Relaxed structures: F-43m InP(110) on Pca21 HfO2(110)

3 cells of InP(110) on 2 of HfO2(110), with [1-1-2] along [1-10]; the film is strained by +0.4% and −1.2% in the plane and +0.4% along its normal. The learned potential PET-MAD placed the film on the substrate, for up to three pairs of terminations. DFT then relaxed up to 6 Å on each side of the interface, with the rest of the substrate held and the rest of the film rigid, and the same atoms of each slab alone.

The interface (40 Hf, 33 In, 80 O and 33 P atoms), relaxed in r2SCAN+rVV10:
186
Lattice="0 7.2403 0 -10.0742 0 0 0 0 53.76" pbc="T T F"
O -8.86 3.314 6.948
O -3.823 3.314 6.948
O -6.673 0.472 6.98
O -1.636 0.472 6.98
O -6.254 3.242 7.124
O -1.217 3.242 7.124
Hf -5.096 1.577 7.425
Hf -0.059 1.577 7.425
Hf -10.042 4.904 7.392
Hf -5.005 4.904 7.392
O -9.226 6.813 7.471
O -4.189 6.813 7.471
O -6.809 5.319 8.283
O -1.772 5.319 8.283
Hf -7.547 3.36 8.701
Hf -2.51 3.36 8.701
Hf -7.533 7.155 8.724
Hf -2.496 7.155 8.724
O -8.802 1.675 9.05
O -3.765 1.675 9.05
O -6.259 1.631 9.159
O -1.222 1.631 9.159
O -9.323 4.509 9.152
O -4.286 4.509 9.152
O -8.816 6.786 10.525
O -3.778 6.786 10.525
O -6.851 3.944 10.572
O -1.814 3.944 10.572
O -6.296 6.698 10.666
O -1.259 6.698 10.666
Hf -10.053 1.244 10.838
Hf -5.016 1.244 10.838
Hf -5.059 5.037 10.985
Hf -0.022 5.037 10.985
O -9.371 3.073 11.434
O -4.334 3.073 11.434
O -6.862 1.577 11.878
O -1.824 1.577 11.878
Hf -7.553 6.875 12.384
Hf -2.515 6.875 12.384
Hf -7.553 3.377 12.512
Hf -2.515 3.377 12.512
O -9.38 0.687 12.732
O -4.343 0.687 12.732
O -8.813 5.201 12.657
O -3.776 5.201 12.657
O -6.295 5.086 12.768
O -1.258 5.086 12.768
O -6.862 0.195 14.208
O -1.824 0.195 14.208
O -8.813 3.036 14.173
O -3.776 3.036 14.173
O -6.295 2.921 14.283
O -1.258 2.921 14.283
Hf -10.071 4.745 14.429
Hf -5.034 4.745 14.429
Hf -10.071 1.247 14.557
Hf -5.034 1.247 14.557
O -9.38 6.545 15.063
O -4.343 6.545 15.063
O -6.862 5.05 15.495
O -1.824 5.05 15.495
Hf -7.553 3.107 16.001
Hf -2.515 3.107 16.001
Hf -7.553 6.85 16.129
Hf -2.515 6.85 16.129
O -8.813 1.434 16.275
O -3.776 1.434 16.275
O -9.38 4.16 16.35
O -4.343 4.16 16.35
O -6.295 1.319 16.385
O -1.258 1.319 16.385
O -6.862 3.668 17.826
O -1.824 3.668 17.826
O -8.813 6.509 17.79
O -3.776 6.509 17.79
O -6.295 6.394 17.9
O -1.258 6.394 17.9
Hf -10.071 0.978 18.046
Hf -5.034 0.978 18.046
Hf -10.071 4.721 18.174
Hf -5.034 4.721 18.174
O -4.336 2.761 18.638
O -9.379 2.793 18.704
O -1.853 1.253 19.069
O -6.818 1.306 19.165
Hf -7.526 6.589 19.63
Hf -2.563 6.582 19.626
Hf -2.52 3.068 19.669
Hf -7.566 3.08 19.78
O -8.811 4.965 19.846
O -3.77 4.867 19.863
O -4.389 0.351 20.033
O -9.268 0.509 19.975
O -1.271 4.81 19.975
O -6.272 4.687 20.072
O -1.18 2.638 21.32
O -3.731 2.659 21.337
O -1.674 7.047 21.392
O -8.787 3.042 21.544
O -6.859 6.971 21.496
Hf -0.075 4.569 21.596
Hf -9.957 1.048 21.829
O -6.264 2.524 21.765
Hf -4.966 4.345 21.776
Hf -5.117 0.761 21.967
O -9.422 6.304 22.246
O -4.116 6.11 22.27
O -1.629 4.651 22.912
O -6.606 4.776 22.94
Hf -2.47 2.672 22.957
O -8.454 1.212 23.164
Hf -2.414 6.654 23.258
O -3.659 1.036 23.406
Hf -7.579 3.011 23.379
Hf -7.738 6.438 23.393
O -1.174 1.126 23.517
O -4.077 3.696 23.599
O -6.104 0.246 23.907
O -8.942 4.356 23.992
P -2.352 5.469 25.735
P -8.972 0.024 25.782
P -6.289 2.931 25.797
In -3.878 3.463 25.772
In -9.919 4.971 25.873
In -6.473 0.465 26.05
P -2.534 1.771 27.55
In -10.043 1.364 27.671
P -5.665 6.316 27.946
In -3.141 6.561 27.878
P -9.265 3.769 27.964
In -6.777 4.014 28.007
In -3.212 2.762 29.833
P -9.212 0.326 29.879
In -6.661 0.362 29.922
P -5.768 2.747 29.944
In -10.031 5.166 29.945
P -2.462 5.214 29.92
In -9.991 1.562 31.994
P -2.454 1.562 31.994
P -9.17 3.975 31.994
In -6.633 3.976 31.994
P -5.812 6.389 31.994
In -3.275 6.389 31.994
P -9.17 0.355 34.083
In -6.633 0.356 34.083
P -5.812 2.768 34.083
In -3.275 2.769 34.083
In -9.991 5.183 34.083
P -2.454 5.182 34.083
In -9.991 1.562 36.171
P -2.454 1.562 36.171
P -9.17 3.975 36.171
In -6.633 3.976 36.171
P -5.812 6.389 36.171
In -3.275 6.389 36.171
P -9.17 0.355 38.26
In -6.633 0.356 38.26
P -5.812 2.768 38.26
In -3.275 2.769 38.26
In -9.991 5.183 38.26
P -2.454 5.182 38.26
In -9.991 1.562 40.348
P -2.454 1.562 40.348
P -9.17 3.975 40.348
In -6.633 3.976 40.348
P -5.812 6.389 40.348
In -3.275 6.389 40.348
In -6.644 0.375 42.4
In -3.286 2.789 42.4
In -10.002 5.202 42.4
P -9.187 0.382 42.459
P -5.829 2.796 42.459
P -2.471 5.209 42.459
P -2.457 1.569 44.498
P -9.173 3.983 44.498
P -5.815 6.396 44.498
In -9.999 1.574 44.6
In -6.641 3.988 44.6
In -3.283 6.401 44.6
In -6.869 0.704 46.165
In -3.511 3.118 46.165
In -0.153 5.531 46.165
P -9.271 0.508 46.828
P -5.913 2.922 46.828
P -2.555 5.335 46.828

The strained slab of F-43m InP(110) alone (33 In and 33 P atoms), relaxed in r2SCAN+rVV10:
66
Lattice="0 7.2403 0 -10.0742 0 0 0 0 34.56" pbc="T T F"
P -9.281 0.531 6.613
P -5.923 2.945 6.612
P -2.565 5.358 6.613
In -6.875 0.723 7.278
In -3.517 3.137 7.278
In -0.159 5.55 7.278
In -9.998 1.582 8.837
In -6.64 3.995 8.838
In -3.282 6.409 8.838
P -2.461 1.584 8.952
P -9.177 3.997 8.952
P -5.819 6.41 8.952
P -9.189 0.404 10.988
In -6.645 0.396 11.043
P -5.831 2.817 10.988
In -3.287 2.809 11.043
In -10.004 5.223 11.043
P -2.473 5.231 10.988
In -9.993 1.584 13.1
P -2.456 1.583 13.1
P -9.172 3.997 13.1
In -6.635 3.998 13.1
P -5.814 6.41 13.1
In -3.277 6.411 13.1
P -9.172 0.377 15.189
In -6.635 0.377 15.189
P -5.814 2.79 15.189
In -3.277 2.791 15.189
In -9.993 5.204 15.189
P -2.456 5.204 15.189
In -9.993 1.584 17.277
P -2.456 1.583 17.277
P -9.172 3.997 17.277
In -6.635 3.998 17.277
P -5.814 6.41 17.277
In -3.277 6.411 17.277
P -9.172 0.377 19.366
In -6.635 0.377 19.366
P -5.814 2.79 19.366
In -3.277 2.791 19.366
In -9.993 5.204 19.366
P -2.456 5.204 19.366
In -9.993 1.584 21.454
P -2.456 1.583 21.454
P -9.172 3.997 21.454
In -6.635 3.998 21.454
P -5.814 6.41 21.454
In -3.277 6.411 21.454
In -6.645 0.397 23.506
In -3.287 2.81 23.506
In -10.003 5.224 23.506
P -9.188 0.404 23.566
P -5.83 2.817 23.566
P -2.472 5.231 23.566
P -2.458 1.591 25.604
P -9.174 4.005 25.604
P -5.816 6.418 25.604
In -10 1.596 25.706
In -6.642 4.01 25.706
In -3.284 6.423 25.706
In -6.87 0.726 27.271
In -3.512 3.14 27.271
In -0.154 5.553 27.271
P -9.273 0.53 27.934
P -5.915 2.943 27.934
P -2.557 5.357 27.934

The interface (40 Hf, 33 In, 80 O and 33 P atoms), relaxed in r2SCAN+rVV10:
186
Lattice="0 7.2403 0 -10.0742 0 0 0 0 56" pbc="T T F"
O -7.279 5.448 7.532
O -2.242 5.448 7.532
Hf -7.733 3.586 8.298
Hf -2.696 3.586 8.298
O -8.729 1.646 8.419
O -6.272 1.599 8.417
O -3.692 1.646 8.419
O -1.235 1.599 8.417
Hf -7.48 7.216 8.466
Hf -2.443 7.216 8.466
O -9.501 4.338 8.578
O -4.464 4.338 8.578
O -8.838 6.777 9.919
O -3.801 6.777 9.919
Hf -10.068 1.331 10.042
Hf -5.031 1.331 10.042
O -6.934 4.017 10.004
O -1.897 4.017 10.004
O -6.289 6.713 10.073
O -1.252 6.713 10.073
Hf -10.07 5.002 10.359
Hf -5.033 5.002 10.359
O -9.409 3.06 10.88
O -4.372 3.06 10.88
O -6.886 1.602 11.236
O -1.849 1.602 11.236
Hf -7.582 6.926 11.818
Hf -2.545 6.926 11.818
Hf -7.568 3.368 11.949
Hf -2.531 3.368 11.949
O -9.385 0.696 12.125
O -4.348 0.696 12.125
O -8.808 5.207 12.072
O -3.771 5.207 12.072
O -6.296 5.075 12.174
O -1.259 5.075 12.174
O -6.862 0.195 13.622
O -1.824 0.195 13.622
O -8.813 3.036 13.586
O -3.776 3.036 13.586
O -6.295 2.921 13.697
O -1.258 2.921 13.697
Hf -10.071 4.745 13.842
Hf -5.034 4.745 13.842
Hf -10.071 1.247 13.97
Hf -5.034 1.247 13.97
O -9.38 6.545 14.476
O -4.343 6.545 14.476
O -6.862 5.05 14.909
O -1.824 5.05 14.909
Hf -7.553 3.107 15.415
Hf -2.515 3.107 15.415
Hf -7.553 6.85 15.543
Hf -2.515 6.85 15.543
O -8.813 1.434 15.688
O -3.776 1.434 15.688
O -6.295 1.319 15.798
O -1.258 1.319 15.798
O -9.38 4.16 15.763
O -4.343 4.16 15.763
O -6.862 3.668 17.239
O -1.824 3.668 17.239
O -8.813 6.509 17.204
O -3.776 6.509 17.204
O -6.295 6.394 17.314
O -1.258 6.394 17.314
Hf -10.071 0.978 17.46
Hf -5.034 0.978 17.46
Hf -10.071 4.721 17.587
Hf -5.034 4.721 17.587
O -9.38 2.778 18.093
O -4.343 2.778 18.093
O -6.862 1.283 18.526
O -1.824 1.283 18.526
Hf -7.553 6.581 19.032
Hf -2.515 6.581 19.032
Hf -7.553 3.083 19.16
Hf -2.515 3.083 19.16
O -8.813 4.907 19.305
O -3.776 4.907 19.305
O -9.38 0.393 19.38
O -4.343 0.393 19.38
O -6.295 4.792 19.416
O -1.258 4.792 19.416
O -8.796 2.741 20.847
O -3.782 2.742 20.801
O -1.809 7.179 20.85
O -1.233 2.626 20.909
O -6.904 7.129 20.869
O -6.3 2.635 20.965
Hf -10.063 4.448 21.051
Hf -5.041 4.448 21.065
Hf -5.079 0.93 21.175
Hf -10.046 0.966 21.207
O -4.371 6.246 21.699
O -9.409 6.248 21.754
O -1.824 4.769 22.057
O -6.872 4.761 22.198
Hf -2.514 2.842 22.635
Hf -7.491 2.817 22.748
Hf -2.491 6.557 22.769
O -3.791 1.152 22.904
Hf -7.61 6.519 22.904
O -6.349 0.997 23.035
O -8.823 1.15 23.014
O -9.396 3.835 23.036
O -4.347 3.828 22.979
O -1.268 1.102 23.078
O -2.001 3.552 24.399
O -3.78 6.176 24.357
O -1.247 6.194 24.371
Hf -4.97 0.521 24.518
O -6.575 3.274 24.471
O -8.856 6.195 24.548
Hf -0.012 0.556 24.631
O -6.262 6.142 24.591
Hf -0.243 4.379 24.664
Hf -5.053 4.544 24.692
O -9.88 2.531 25.508
O -4.208 1.27 26.092
P -4.178 4.792 27.235
P -7.265 2.079 27.293
P -0.742 7.097 27.268
In -3.291 0 27.469
In -9.736 2.133 27.657
In -6.579 4.389 27.9
In -3.322 3.559 29.356
P -0.779 3.585 29.42
In -10.051 6 29.432
In -6.601 1.14 29.517
P -4.079 1.151 29.578
P -7.519 5.988 29.564
P -4.091 4.76 31.52
In -10.037 2.393 31.551
P -7.49 2.353 31.585
In -6.635 4.752 31.623
In -3.263 7.173 31.618
P -0.735 7.196 31.561
In -6.652 1.165 33.662
P -4.115 1.166 33.662
In -3.294 3.579 33.662
P -0.757 3.579 33.662
In -10.01 5.992 33.662
P -7.473 5.993 33.662
In -10.01 2.372 35.75
P -7.473 2.373 35.75
In -6.652 4.785 35.75
P -4.115 4.786 35.75
In -3.294 7.199 35.75
P -0.757 7.199 35.75
In -6.652 1.165 37.839
P -4.115 1.166 37.839
In -3.294 3.579 37.839
P -0.757 3.579 37.839
In -10.01 5.992 37.839
P -7.473 5.993 37.839
In -10.01 2.372 39.927
P -7.473 2.373 39.927
In -6.652 4.785 39.927
P -4.115 4.786 39.927
In -3.294 7.199 39.927
P -0.757 7.199 39.927
In -6.652 1.165 42.016
P -4.115 1.166 42.015
In -3.294 3.579 42.016
P -0.757 3.579 42.015
In -10.01 5.992 42.016
P -7.473 5.993 42.015
P -7.457 2.345 44.127
In -10 2.352 44.067
In -6.642 4.766 44.067
P -4.099 4.759 44.127
In -3.284 7.179 44.067
P -0.741 7.172 44.127
P -4.112 1.158 46.166
P -0.754 3.572 46.166
P -7.471 5.985 46.166
In -6.645 1.153 46.267
In -3.287 3.567 46.267
In -10.003 5.98 46.267
In -9.774 2.023 47.833
In -6.416 4.437 47.833
In -3.058 6.85 47.833
P -7.372 2.219 48.496
P -4.014 4.633 48.496
P -0.656 7.046 48.496
